Relaxed structures: Cmcm NbB(111) on R-3 CaPdF6(01-12)

4 cells of NbB(111) on 3 of CaPdF6(01-12), with [11-2] along [01-1-1]; the film is strained by +4.2% and +0.8% in the plane and −0.9% along its normal. The learned potential PET-MAD placed the film on the substrate, for up to three pairs of terminations. DFT then relaxed up to 6 Å on each side of the interface, with the rest of the substrate held and the rest of the film rigid, and the same atoms of each slab alone.

The interface (48 B, 15 Ca, 90 F, 48 Nb and 15 Pd atoms), relaxed in r2SCAN+rVV10:
216
Lattice="0 5.7043 0 -15.1742 0 0 0 0 44.8" pbc="T T F"
F -11.739 5.679 6.848
F -6.681 5.679 6.848
F -1.623 5.679 6.848
F -13.316 3.657 7.84
F -8.258 3.657 7.84
F -3.2 3.657 7.84
F -14.136 0.579 7.865
F -9.078 0.579 7.865
F -4.02 0.579 7.865
Pd -12.595 5.327 8.481
Pd -7.537 5.327 8.481
Pd -2.479 5.327 8.481
Ca -15.08 2.443 8.608
Ca -10.022 2.443 8.608
Ca -4.964 2.443 8.608
F -11.893 1.287 9.124
F -6.835 1.287 9.124
F -1.777 1.287 9.124
F -11.06 4.363 9.092
F -6.002 4.363 9.092
F -0.944 4.363 9.092
F -13.442 4.961 10.196
F -8.384 4.961 10.196
F -3.326 4.961 10.196
F -14.287 2.137 10.638
F -9.229 2.137 10.638
F -4.171 2.137 10.638
F -11.645 2.762 11.634
F -6.587 2.762 11.634
F -1.529 2.762 11.634
F -10.807 0.155 11.683
F -5.749 0.155 11.683
F -0.691 0.155 11.683
Pd -10.116 1.829 12.306
Pd -5.058 1.829 12.306
Pd 0 1.829 12.306
Ca -12.645 4.681 12.306
Ca -7.587 4.681 12.306
Ca -2.529 4.681 12.306
F -14.486 3.507 12.918
F -9.428 3.507 12.918
F -4.369 3.507 12.918
F -13.63 0.909 12.966
F -8.572 0.909 12.966
F -3.514 0.909 12.966
F -10.971 1.52 13.99
F -5.913 1.52 13.99
F -0.855 1.52 13.99
F -11.79 4.38 14.384
F -6.732 4.38 14.384
F -1.674 4.38 14.384
F -14.189 4.991 15.409
F -9.131 4.991 15.409
F -4.073 4.991 15.409
F -13.334 2.394 15.456
F -8.276 2.394 15.456
F -3.218 2.394 15.456
Ca -10.116 1.219 16.069
Ca -5.058 1.219 16.069
Ca 0 1.219 16.069
Pd -12.645 4.071 16.069
Pd -7.587 4.071 16.069
Pd -2.529 4.071 16.069
F -11.957 0.045 16.681
F -6.899 0.045 16.681
F -1.84 0.045 16.681
F -11.101 3.152 16.729
F -6.043 3.152 16.729
F -0.985 3.152 16.729
F -13.5 3.762 17.753
F -8.442 3.762 17.753
F -3.384 3.762 17.753
F -14.319 0.919 18.147
F -9.261 0.919 18.147
F -4.203 0.919 18.147
F -11.66 1.529 19.172
F -6.602 1.529 19.172
F -1.544 1.529 19.172
F -10.805 4.636 19.219
F -5.747 4.636 19.219
F -0.689 4.636 19.219
Ca -12.614 3.409 19.745
Ca -7.499 3.43 19.651
Pd -15.146 0.604 19.853
Pd -10.075 0.639 19.856
Pd -5.058 0.608 19.885
Ca -2.526 3.47 19.861
F -4.373 2.322 20.403
F -14.429 2.271 20.498
F -9.449 2.505 20.492
F -13.544 5.373 20.493
F -8.582 5.192 20.584
F -3.553 5.35 20.649
F -10.845 0.321 21.587
F -0.509 0.209 21.673
F -6.017 0.385 21.809
F -7.16 3.084 21.866
F -12.096 3.754 21.918
F -1.862 3.117 22.014
Ca -9.919 4.008 22.297
Pd -7.712 1.257 22.497
F -4.525 2.863 22.814
Ca -13.545 5.261 22.811
F -12.654 1.448 23.215
F -9.428 2.003 23.16
F -8.173 5.164 23.219
Ca -5.947 4.393 23.351
Pd -2.801 2.473 23.574
F -1.003 2.116 24.422
F -11.734 4.697 24.496
F -3.979 5.023 24.513
F -7.202 2.934 24.581
Pd -11.272 1.589 24.783
F -13.783 3.262 24.965
F -6.17 0.31 25.146
F -4.029 1.882 25.137
F -13.876 0.16 25.188
F -9.595 3.506 25.246
F -0.683 4.505 25.266
F -8.714 0.63 25.398
B -9.901 0.766 26.237
Nb -4.391 0.038 26.344
B -13.43 3.326 26.303
Nb -0.713 2.732 26.373
Nb -7.982 3.048 26.417
Nb -12.097 5.545 26.362
B -2.108 0.832 26.639
B -5.815 3.763 26.652
Nb -11.051 2.919 26.922
Nb -15.132 5.676 26.879
Nb -7.265 0.088 26.982
Nb -3.652 2.916 27.019
B -2.32 4.925 27.246
B -13.742 1.927 27.258
B -5.987 2.155 27.29
B -9.956 4.994 27.282
B -15.013 1.855 28.533
B -7.34 1.96 28.519
B -11.219 4.795 28.526
Nb -13.546 3.894 28.606
B -3.588 4.785 28.559
Nb -9.673 1.133 28.657
Nb -2.162 1.108 28.799
Nb -5.889 4.004 28.815
Nb -12.738 1.046 29.128
Nb -1.358 3.909 29.137
Nb -8.927 3.972 29.122
Nb -5.114 1.106 29.179
B -15.095 0.187 29.325
B -7.459 0.262 29.342
B -11.288 3.067 29.314
B -3.686 3.104 29.379
B -8.816 0.113 30.694
B -1.217 0.064 30.718
B -12.612 2.941 30.677
B -5.01 2.943 30.737
Nb -14.944 2.099 30.893
Nb -7.377 2.11 30.909
Nb -11.162 4.959 30.887
Nb -3.575 4.962 30.929
Nb -10.376 2.092 31.349
Nb -2.789 2.092 31.349
Nb -14.169 4.944 31.349
Nb -6.582 4.944 31.349
B -12.727 1.243 31.537
B -5.14 1.243 31.537
B -8.933 4.095 31.537
B -1.346 4.095 31.537
B -14.065 1.127 32.894
B -6.477 1.127 32.894
B -10.271 3.979 32.894
B -2.684 3.979 32.894
Nb -8.833 0.278 33.083
Nb -1.246 0.278 33.083
Nb -12.627 3.13 33.083
Nb -5.039 3.13 33.083
Nb -11.84 0.254 33.525
Nb -4.253 0.254 33.525
Nb -8.046 3.106 33.525
Nb -0.459 3.106 33.525
B -10.399 2.272 33.715
B -2.812 2.272 33.715
B -14.193 5.125 33.715
B -6.606 5.125 33.715
B -11.734 2.127 35.085
B -4.147 2.127 35.085
B -7.941 4.979 35.085
B -0.354 4.979 35.085
Nb -14.095 1.288 35.299
Nb -6.508 1.288 35.299
Nb -10.301 4.141 35.299
Nb -2.714 4.141 35.299
Nb -9.504 1.252 35.691
Nb -1.917 1.252 35.691
Nb -13.298 4.104 35.691
Nb -5.711 4.104 35.691
B -11.861 0.421 35.91
B -4.274 0.421 35.91
B -8.068 3.273 35.91
B -0.481 3.273 35.91
B -13.187 0.26 37.385
B -5.6 0.26 37.385
Nb -11.765 2.276 37.401
Nb -4.178 2.276 37.401
B -9.394 3.112 37.385
B -1.807 3.112 37.385
Nb -7.972 5.129 37.401
Nb -0.385 5.129 37.401
Nb -14.815 2.31 37.871
Nb -7.228 2.31 37.871
Nb -11.021 5.162 37.871
Nb -3.434 5.162 37.871
B -9.479 1.379 37.99
B -1.892 1.379 37.99
B -13.273 4.231 37.99
B -5.686 4.231 37.99

The strained slab of Cmcm NbB(111) alone (48 B and 48 Nb atoms), relaxed in r2SCAN+rVV10:
96
Lattice="0 5.7043 0 -15.1742 0 0 0 0 25.6" pbc="T T F"
B -9.728 0.907 7.035
B -2.141 0.907 7.035
B -13.522 3.759 7.035
B -5.935 3.759 7.035
Nb -8.226 2.834 7.141
Nb -0.639 2.834 7.141
Nb -12.02 5.686 7.141
Nb -4.433 5.686 7.141
Nb -15.037 0.012 7.607
Nb -7.45 0.012 7.607
B -13.608 2.019 7.607
B -6.021 2.019 7.607
Nb -11.243 2.864 7.607
Nb -3.656 2.864 7.607
B -9.815 4.871 7.607
B -2.228 4.871 7.607
B -14.963 1.88 9.111
B -7.376 1.88 9.111
B -11.17 4.732 9.111
B -3.583 4.732 9.111
Nb -9.718 1.043 9.317
Nb -2.131 1.043 9.317
Nb -13.511 3.895 9.317
Nb -5.924 3.895 9.317
Nb -12.733 1.023 9.712
Nb -5.146 1.023 9.712
Nb -8.939 3.875 9.712
Nb -1.352 3.875 9.712
B -15.078 0.179 9.932
B -7.491 0.179 9.932
B -11.284 3.031 9.932
B -3.697 3.031 9.932
B -8.823 0.041 11.298
B -1.236 0.041 11.298
B -12.617 2.893 11.298
B -5.03 2.893 11.298
Nb -14.974 2.06 11.49
Nb -7.387 2.06 11.49
Nb -11.18 4.912 11.49
Nb -3.593 4.912 11.49
Nb -10.388 2.046 11.934
Nb -2.801 2.046 11.934
Nb -14.182 4.898 11.934
Nb -6.595 4.898 11.934
B -12.739 1.196 12.122
B -5.152 1.196 12.122
B -8.946 4.048 12.122
B -1.359 4.048 12.122
B -14.077 1.081 13.478
B -6.49 1.081 13.478
B -10.284 3.933 13.478
B -2.696 3.933 13.478
Nb -8.845 0.232 13.668
Nb -1.258 0.232 13.668
Nb -12.639 3.084 13.668
Nb -5.052 3.084 13.668
Nb -11.852 0.207 14.11
Nb -4.265 0.207 14.11
Nb -8.059 3.059 14.11
Nb -0.472 3.059 14.11
B -10.412 2.226 14.3
B -2.825 2.226 14.3
B -14.206 5.078 14.3
B -6.618 5.078 14.3
B -11.747 2.081 15.67
B -4.16 2.081 15.67
B -7.953 4.933 15.67
B -0.366 4.933 15.67
Nb -14.107 1.242 15.884
Nb -6.52 1.242 15.884
Nb -10.314 4.094 15.884
Nb -2.727 4.094 15.884
Nb -9.517 1.206 16.276
Nb -1.93 1.206 16.276
Nb -13.31 4.058 16.276
Nb -5.723 4.058 16.276
B -11.874 0.374 16.495
B -4.287 0.374 16.495
B -8.08 3.227 16.495
B -0.493 3.227 16.495
B -13.2 0.213 17.97
B -5.613 0.213 17.97
Nb -11.778 2.23 17.986
Nb -4.191 2.23 17.986
B -9.406 3.066 17.97
B -1.819 3.066 17.97
Nb -7.984 5.082 17.986
Nb -0.397 5.082 17.986
Nb -14.828 2.264 18.456
Nb -7.241 2.264 18.456
Nb -11.034 5.116 18.456
Nb -3.447 5.116 18.456
B -9.492 1.333 18.575
B -1.905 1.333 18.575
B -13.286 4.185 18.575
B -5.699 4.185 18.575
